Relaxed structures from a DFT study of the midpoint of the slip by 1/2[1-11] on (110) in a random bcc Mo0.75Ta0.25 alloy

They can include metastable forms and reference structures, such as a clean host or a free molecule. Learned potentials proposed many of the starting structures, and made any amorphous part.

The alloy (54 Mo and 18 Ta atoms), relaxed in r2SCAN with the slip held at 50% of its length:
72
Lattice="7.3563 -5.2017 0 1.8391 10.4033 0 0.4598 -1.3004 13.7029" pbc="T T T"
Mo 5.496 -3.922 1.128
Mo 1.863 -1.3 1.144
Ta 4.607 -1.307 1.11
Mo 7.382 -1.304 1.103
Mo 0.939 1.298 1.127
Mo 3.676 1.328 1.122
Mo 6.417 1.333 1.133
Mo 2.762 3.882 1.141
Mo 5.487 3.894 1.135
Ta 8.277 3.936 1.129
Ta 1.867 6.515 1.131
Mo 4.608 6.49 1.122
Mo 7.374 -5.203 3.365
Ta 3.642 -2.622 3.4
Ta 6.465 -2.599 3.36
Mo 2.777 0.03 3.361
Mo 5.487 0.023 3.391
Ta 8.264 -0.019 3.398
Mo 1.89 2.594 3.37
Mo 4.594 2.607 3.378
Mo 7.318 2.603 3.367
Mo 3.698 5.189 3.372
Mo 6.439 5.177 3.37
Mo 2.731 7.804 3.372
Mo 5.478 -3.895 5.646
Ta 1.884 -1.307 5.609
Mo 4.631 -1.296 5.629
Mo 7.344 -1.283 5.647
Ta 0.913 1.337 5.6
Mo 3.708 1.303 5.633
Mo 6.426 1.298 5.611
Mo 2.767 3.887 5.603
Mo 5.489 3.892 5.618
Ta 8.233 3.889 5.613
Mo 1.839 6.481 5.631
Mo 4.603 6.477 5.62
Mo 5.523 -0.007 7.848
Ta 7.343 -5.183 7.923
Mo 3.676 -2.585 7.89
Mo 6.431 -2.581 7.852
Mo 2.784 0.019 7.867
Mo 8.257 -0.016 7.851
Mo 1.852 2.602 7.861
Mo 4.62 2.575 7.861
Mo 7.306 2.589 7.887
Ta 3.717 5.175 7.862
Mo 6.443 5.215 7.863
Ta 2.716 7.775 7.874
Mo 5.499 -3.871 10.105
Mo 4.598 -1.327 10.067
Mo 7.325 -1.312 10.056
Mo 6.445 1.23 10.115
Mo 3.728 1.251 10.104
Mo 0.92 1.367 10.129
Ta 2.759 3.864 10.145
Mo 1.812 6.521 10.124
Mo 4.581 6.512 10.135
Ta 1.828 -1.25 10.182
Ta 5.556 3.904 10.173
Mo 8.257 3.917 10.181
Ta 5.914 -1.218 12.495
Mo 2.354 1.265 12.54
Ta 1.356 3.889 12.545
Mo 5.966 6.486 12.542
Ta 6.912 -3.964 12.565
Mo 3.223 -1.31 12.601
Mo 7.793 1.348 12.555
Mo 5.031 1.393 12.579
Mo 4.145 3.92 12.622
Mo 6.925 3.885 12.632
Mo 3.225 6.502 12.578
Mo 2.348 9.049 12.617

The alloy (54 Mo and 18 Ta atoms), relaxed in r2SCAN with the slip held at 50% of its length:
72
Lattice="7.3562 -5.2016 0 1.8391 10.4033 0 -1.3793 0 13.6966" pbc="T T T"
Mo 6.825 3.91 1.237
Ta 2.278 9.158 1.239
Mo 6.855 -3.858 1.306
Mo 3.274 -1.336 1.296
Mo 6.007 -1.298 1.339
Ta 2.303 1.314 1.297
Mo 5.102 1.258 1.303
Mo 7.782 1.306 1.265
Mo 4.148 3.843 1.291
Mo 1.372 3.932 1.278
Ta 3.221 6.49 1.263
Mo 6.009 6.503 1.284
Mo 0.45 2.591 3.529
Mo 3.205 2.59 3.547
Ta 5.988 2.576 3.533
Mo 2.263 5.197 3.521
Ta 7.843 5.196 3.525
Ta 5.025 5.257 3.518
Mo 1.392 7.778 3.515
Mo 4.135 7.856 3.514
Mo 5.06 -2.574 3.56
Mo 1.397 -0.006 3.563
Mo 4.144 -0.005 3.553
Mo 6.905 -0.027 3.559
Mo 6.91 -3.893 5.787
Mo 3.225 -1.288 5.773
Mo 5.973 -1.287 5.766
Mo 2.301 1.281 5.786
Mo 5.06 1.26 5.806
Mo 7.772 1.314 5.773
Ta 4.173 3.844 5.798
Ta 1.361 3.897 5.794
Mo 6.921 3.894 5.799
Ta 3.188 6.515 5.762
Mo 5.99 6.507 5.768
Mo 2.299 9.137 5.767
Ta 5.102 -2.596 7.98
Mo 1.368 0.025 8.014
Mo 4.148 0.029 8.028
Mo 6.907 0.011 8.024
Mo 0.467 2.58 8.046
Mo 3.212 2.572 8.043
Mo 5.961 2.6 8.047
Mo 2.298 5.175 8.04
Mo 5.063 5.185 8.038
Mo 7.814 5.197 8.021
Ta 1.36 7.81 8.037
Ta 4.162 7.85 8.033
Mo 3.199 -1.271 10.285
Ta 5.979 -1.284 10.31
Mo -0.435 1.285 10.267
Mo 2.313 1.308 10.269
Mo 5.065 1.338 10.26
Mo 1.398 3.877 10.259
Mo 4.148 3.872 10.286
Mo 6.909 3.878 10.268
Mo 0.429 6.497 10.299
Ta 3.176 6.5 10.278
Ta 5.997 6.49 10.286
Mo 2.275 9.135 10.273
Ta 1.309 -0.016 12.541
Ta 4.169 0.007 12.55
Mo 6.913 0.038 12.529
Mo 0.437 2.627 12.52
Mo 3.212 2.57 12.533
Mo 5.992 2.609 12.518
Ta 2.308 5.137 12.545
Mo 5.098 5.186 12.507
Mo 7.755 5.229 12.503
Mo 1.384 7.819 12.514
Mo 5.075 -2.605 12.598
Mo 4.124 7.769 12.552

The alloy (54 Mo and 18 Ta atoms), relaxed in r2SCAN with the slip held at 50% of its length:
72
Lattice="7.3562 -5.2016 0 1.8391 10.4033 0 0.4598 -1.3004 13.6994" pbc="T T T"
Mo 5.512 3.855 1
Mo 1.836 6.515 1.049
Mo 5.559 -3.925 1.107
Ta 1.842 -1.278 1.117
Mo 4.619 -1.336 1.124
Mo 7.327 -1.265 1.109
Mo 0.886 1.33 1.11
Ta 3.676 1.32 1.134
Mo 6.462 1.317 1.084
Mo 2.711 3.946 1.102
Mo 8.263 3.903 1.058
Ta 4.641 6.438 1.141
Ta 7.832 1.256 3.507
Mo 4.117 3.899 3.492
Ta 6.834 3.984 3.473
Mo 3.237 6.469 3.541
Ta 2.289 9.099 3.537
Mo 6.886 -3.859 3.556
Mo 3.249 -1.302 3.573
Mo 6.006 -1.295 3.565
Mo 2.268 1.27 3.561
Mo 5.047 1.272 3.562
Mo 1.403 3.828 3.558
Mo 5.994 6.608 3.559
Mo 5.066 -2.583 5.79
Mo 7.816 -2.59 5.783
Mo 1.391 0.002 5.804
Mo 4.146 -0.02 5.807
Mo 6.911 -0.038 5.805
Ta 6.013 2.548 5.796
Ta 3.204 2.594 5.814
Mo 8.752 2.593 5.799
Mo 2.259 5.211 5.78
Ta 5.026 5.217 5.775
Mo 7.822 5.206 5.774
Mo 4.125 7.838 5.788
Ta 6.942 -3.901 7.989
Mo 3.214 -1.28 8.033
Mo 5.992 -1.271 8.042
Mo 5.056 1.274 8.048
Mo 1.385 3.916 8.035
Mo 6.901 3.882 8.045
Ta 3.193 6.514 8.044
Ta 6.002 6.543 8.045
Mo 2.295 9.099 8.035
Mo 2.31 1.278 8.057
Mo 7.797 1.308 8.054
Mo 4.134 3.875 8.051
Mo 5.047 -2.583 10.292
Ta 7.824 -2.591 10.314
Mo 1.4 -0.014 10.279
Mo 4.147 0.007 10.273
Mo 6.902 0.037 10.27
Mo 3.232 2.58 10.267
Mo 5.981 2.578 10.296
Mo 8.745 2.585 10.293
Mo 2.266 5.206 10.309
Ta 5.018 5.2 10.284
Ta 7.841 5.182 10.302
Mo 4.12 7.832 10.284
Ta 3.183 -1.288 12.508
Ta 6.004 -1.288 12.54
Mo 2.277 1.307 12.55
Mo 5.059 1.3 12.522
Mo 7.819 1.306 12.512
Mo 1.374 3.907 12.534
Ta 4.107 3.865 12.535
Mo 6.909 3.895 12.54
Mo 3.211 6.504 12.533
Mo 5.995 6.489 12.549
Mo 2.277 9.1 12.54
Mo 6.915 -3.927 12.574

The alloy (54 Mo and 18 Ta atoms), relaxed in r2SCAN with the slip held at 50% of its length:
72
Lattice="7.3562 -5.2016 0 1.8391 10.4033 0 -0.4598 1.3004 13.6955" pbc="T T T"
Mo 4.601 -1.313 1.096
Mo 7.346 -1.301 1.099
Mo 0.905 1.329 1.094
Ta 3.689 1.307 1.12
Mo 6.467 1.295 1.106
Mo 2.744 3.908 1.111
Mo 5.531 3.878 1.087
Mo 8.25 3.909 1.088
Mo 1.82 6.492 1.08
Ta 4.623 6.477 1.112
Mo 7.395 6.514 1.096
Ta 3.643 9.13 1.115
Mo 6.432 -2.545 3.329
Mo 5.509 -0.002 3.341
Mo 1.828 2.618 3.344
Mo 0.905 5.148 3.323
Mo 3.649 5.189 3.341
Mo 2.763 7.727 3.333
Mo 5.522 7.854 3.317
Mo 2.779 0.016 3.395
Ta 7.364 2.547 3.366
Mo 4.589 2.622 3.4
Ta 6.431 5.265 3.357
Ta 1.876 10.393 3.378
Mo 5.062 -2.612 5.742
Mo 4.175 0.003 5.797
Mo 6.895 -0.012 5.765
Mo 1.395 0.054 5.822
Mo 3.244 2.543 5.814
Mo 0.48 2.58 5.769
Mo 5.985 2.576 5.845
Ta 2.262 5.185 5.784
Ta 5.072 5.151 5.813
Mo 7.833 5.213 5.831
Ta 4.09 7.846 5.761
Mo 1.325 7.857 5.81
Mo 6.889 -3.896 8.045
Ta 3.243 -1.266 8.045
Ta 6.035 -1.304 7.985
Mo 2.293 1.325 8.035
Mo 7.829 1.312 8.05
Mo 5.078 1.324 8.057
Mo 1.402 3.876 8.064
Mo 4.134 3.874 8.06
Mo 6.865 3.911 8.084
Mo 3.213 6.476 8.058
Mo 5.975 6.489 8.052
Ta 2.265 9.116 8.061
Ta 5.08 -2.618 10.302
Mo 1.356 0.028 10.293
Mo 4.129 0.018 10.293
Ta 6.909 0.008 10.318
Mo 0.485 2.584 10.281
Mo 3.234 2.608 10.287
Mo 5.985 2.64 10.285
Mo 2.318 5.178 10.278
Mo 5.062 5.181 10.321
Mo 7.819 5.187 10.306
Mo 1.342 7.807 10.326
Ta 4.092 7.803 10.289
Mo 6.861 -3.909 12.548
Mo 3.232 -1.305 12.547
Ta 2.264 1.31 12.502
Ta 5.093 1.312 12.548
Mo 4.149 3.903 12.541
Mo 6.896 3.907 12.55
Ta 3.19 6.461 12.549
Mo 5.982 6.496 12.549
Mo 2.284 9.107 12.545
Mo 5.995 -1.323 12.574
Mo 7.821 1.305 12.551
Mo 1.363 3.904 12.552

The alloy (54 Mo and 18 Ta atoms), relaxed in r2SCAN with the slip held at 50% of its length:
72
Lattice="7.3562 -5.2016 0 1.8391 10.4033 0 1.3793 0 13.701" pbc="T T T"
Mo 4.601 -1.32 1.108
Mo 7.345 -1.296 1.101
Mo 0.914 1.333 1.092
Ta 3.694 1.31 1.125
Mo 6.467 1.293 1.116
Mo 2.739 3.916 1.126
Mo 5.53 3.878 1.092
Mo 8.255 3.905 1.089
Mo 1.816 6.492 1.102
Ta 4.615 6.478 1.133
Mo 7.392 6.513 1.096
Ta 3.645 9.123 1.125
Mo 6.432 -2.569 3.323
Mo 5.523 0.004 3.339
Mo 1.812 2.615 3.323
Ta 9.218 5.199 3.345
Mo 5.531 7.838 3.338
Mo 2.775 0.003 3.381
Mo 8.28 -0.024 3.361
Mo 4.578 2.602 3.377
Ta 7.367 2.571 3.363
Mo 3.652 5.189 3.366
Ta 6.408 5.236 3.355
Mo 2.783 7.763 3.37
Mo 0.911 1.32 5.549
Mo 4.573 -1.286 5.566
Mo 7.278 -1.278 5.562
Mo 6.441 1.246 5.633
Mo 3.655 1.285 5.582
Ta 2.692 3.905 5.642
Mo 8.346 3.893 5.644
Mo 1.815 6.541 5.635
Ta 4.629 6.502 5.635
Mo 7.414 6.504 5.589
Mo 3.677 9.138 5.57
Ta 5.582 3.814 5.683
Ta 5.076 -2.59 7.995
Ta 7.931 -2.6 7.952
Mo 1.371 0.005 8.024
Mo 4.141 0.016 8.026
Mo 6.906 0.011 8.052
Mo 3.308 2.585 8.076
Mo 5.986 2.556 8.133
Mo 8.658 2.613 8.111
Mo 2.301 5.243 8.058
Mo 5.041 5.183 8.086
Mo 7.81 5.17 8.058
Ta 4.048 7.843 8.062
Ta 6.921 -3.912 10.307
Mo 3.202 -1.273 10.288
Mo 5.975 -1.296 10.291
Ta 8.749 -1.301 10.326
Mo 2.319 1.28 10.293
Mo 5.073 1.3 10.304
Mo 7.827 1.336 10.31
Mo 4.15 3.883 10.306
Mo 9.653 3.892 10.323
Mo 3.179 6.512 10.341
Ta 5.935 6.508 10.297
Mo 6.897 3.89 10.351
Ta 4.102 0.003 12.505
Mo 5.065 -2.603 12.558
Mo 7.832 -2.623 12.586
Mo 1.351 -0.009 12.552
Ta 6.93 0.009 12.556
Mo 3.205 2.603 12.565
Mo 5.987 2.603 12.559
Mo 8.738 2.604 12.569
Mo 2.303 5.206 12.571
Ta 5.027 5.167 12.564
Mo 7.821 5.2 12.567
Mo 4.125 7.807 12.558

The alloy (54 Mo and 18 Ta atoms), relaxed in r2SCAN with the slip held at 50% of its length:
72
Lattice="7.3562 -5.2016 0 1.8391 10.4033 0 -1.3793 0 13.6994" pbc="T T T"
Mo 5.559 -3.889 1.11
Ta 1.805 -1.278 1.135
Mo 4.608 -1.321 1.128
Mo 7.346 -1.298 1.121
Mo 0.913 1.335 1.113
Ta 3.695 1.307 1.133
Mo 6.466 1.288 1.122
Mo 2.734 3.917 1.136
Mo 5.529 3.88 1.094
Mo 8.255 3.906 1.091
Mo 1.812 6.492 1.107
Ta 4.615 6.482 1.138
Mo 1.825 2.594 3.345
Mo 3.681 -2.553 3.35
Mo 6.444 -2.578 3.365
Ta 0.022 0 3.362
Mo 2.773 -0.001 3.403
Mo 5.53 -0.006 3.365
Mo 4.587 2.594 3.376
Ta 7.36 2.578 3.36
Mo 0.92 5.175 3.378
Mo 3.648 5.193 3.358
Ta 6.412 5.253 3.355
Mo 2.766 7.777 3.368
Mo 5.528 -3.884 5.6
Mo 1.841 -1.27 5.595
Mo 4.619 -1.303 5.597
Mo 7.36 -1.293 5.592
Mo 0.93 1.312 5.622
Mo 3.685 1.271 5.592
Mo 6.448 1.254 5.63
Ta 2.731 3.897 5.621
Ta 5.546 3.851 5.632
Mo 8.292 3.903 5.636
Mo 1.79 6.518 5.607
Ta 4.565 6.521 5.603
Mo 2.757 0.023 7.838
Mo 5.536 0.019 7.824
Ta 6.514 -2.609 7.859
Ta 3.666 -2.549 7.897
Mo -0.002 0.003 7.851
Mo 1.905 2.559 7.861
Mo 4.621 2.578 7.869
Mo 7.29 2.605 7.885
Mo 0.941 5.202 7.892
Mo 3.691 5.179 7.89
Mo 6.434 5.201 7.87
Ta 2.671 7.823 7.863
Mo 3.158 -1.284 10.314
Ta 5.947 -1.276 10.3
Mo -0.401 1.286 10.321
Mo 2.292 1.314 10.302
Mo 5.03 1.353 10.284
Mo 1.401 3.894 10.279
Mo 6.913 3.865 10.337
Mo 0.427 6.51 10.332
Ta 3.209 6.493 10.291
Ta 6.065 6.479 10.319
Mo 2.272 9.111 10.318
Mo 4.141 3.882 10.352
Ta 1.344 0.005 12.527
Mo 5.072 -2.617 12.597
Ta 4.175 0.019 12.566
Mo 6.899 0.005 12.569
Mo 0.435 2.614 12.579
Mo 3.223 2.609 12.565
Mo 5.984 2.604 12.569
Ta 2.266 5.164 12.569
Mo 5.063 5.196 12.574
Mo 7.784 5.189 12.566
Mo 1.375 7.792 12.563
Mo 4.155 7.788 12.581

The alloy (54 Mo and 18 Ta atoms), relaxed in r2SCAN with the slip held at 50% of its length:
72
Lattice="7.3562 -5.2016 0 1.8391 10.4033 0 0.4598 -1.3004 13.701" pbc="T T T"
Mo 5.557 -3.895 1.132
Mo 4.614 -1.323 1.149
Mo 7.347 -1.294 1.139
Mo 0.912 1.331 1.122
Ta 3.69 1.304 1.135
Mo 6.46 1.291 1.137
Mo 2.739 3.92 1.137
Mo 5.518 3.882 1.089
Mo 8.246 3.916 1.105
Mo 1.818 6.49 1.114
Ta 4.62 6.471 1.14
Ta 1.815 -1.274 1.155
Ta 7.381 -5.207 3.374
Mo 3.689 -2.555 3.371
Mo 6.446 -2.58 3.383
Mo 2.778 -0.002 3.411
Mo 5.524 0.002 3.376
Mo 8.276 -0.024 3.384
Mo 1.822 2.595 3.356
Mo 4.578 2.597 3.383
Ta 7.358 2.579 3.363
Mo 3.646 5.193 3.366
Ta 6.41 5.252 3.359
Mo 2.771 7.772 3.377
Mo 5.542 -3.897 5.615
Mo 1.838 -1.271 5.612
Mo 4.611 -1.295 5.612
Mo 7.349 -1.287 5.599
Mo 0.939 1.31 5.63
Mo 3.68 1.282 5.616
Mo 6.434 1.265 5.631
Ta 5.548 3.843 5.641
Ta 2.733 3.901 5.63
Mo 8.296 3.896 5.647
Mo 1.791 6.52 5.61
Ta 4.573 6.511 5.619
Ta 6.484 -2.605 7.827
Mo 2.757 0.022 7.848
Mo 7.359 -5.204 7.871
Ta 3.703 -2.567 7.885
Mo 5.519 0.036 7.866
Mo 8.271 0.025 7.855
Mo 1.854 2.572 7.88
Mo 4.596 2.574 7.872
Mo 7.338 2.604 7.876
Mo 3.674 5.182 7.876
Mo 6.443 5.19 7.898
Ta 2.739 7.803 7.878
Mo 1.802 -1.267 10.096
Ta 7.4 -1.287 10.141
Mo 4.6 -1.249 10.098
Mo 0.955 1.267 10.121
Mo 3.674 1.307 10.125
Mo 6.421 1.345 10.119
Mo 2.783 3.883 10.075
Mo 5.545 3.865 10.089
Mo 8.297 3.85 10.12
Mo 1.779 6.506 10.148
Ta 5.542 -3.905 10.19
Ta 4.53 6.504 10.188
Ta 3.157 -1.295 12.486
Ta 4.133 3.888 12.504
Mo 6.947 -3.93 12.617
Ta 5.987 -1.307 12.589
Mo 2.284 1.348 12.6
Mo 5.068 1.292 12.555
Mo 7.81 1.284 12.567
Mo 1.389 3.907 12.584
Mo 6.922 3.921 12.551
Mo 3.179 6.516 12.607
Mo 5.996 6.457 12.614
Mo 2.258 9.088 12.582
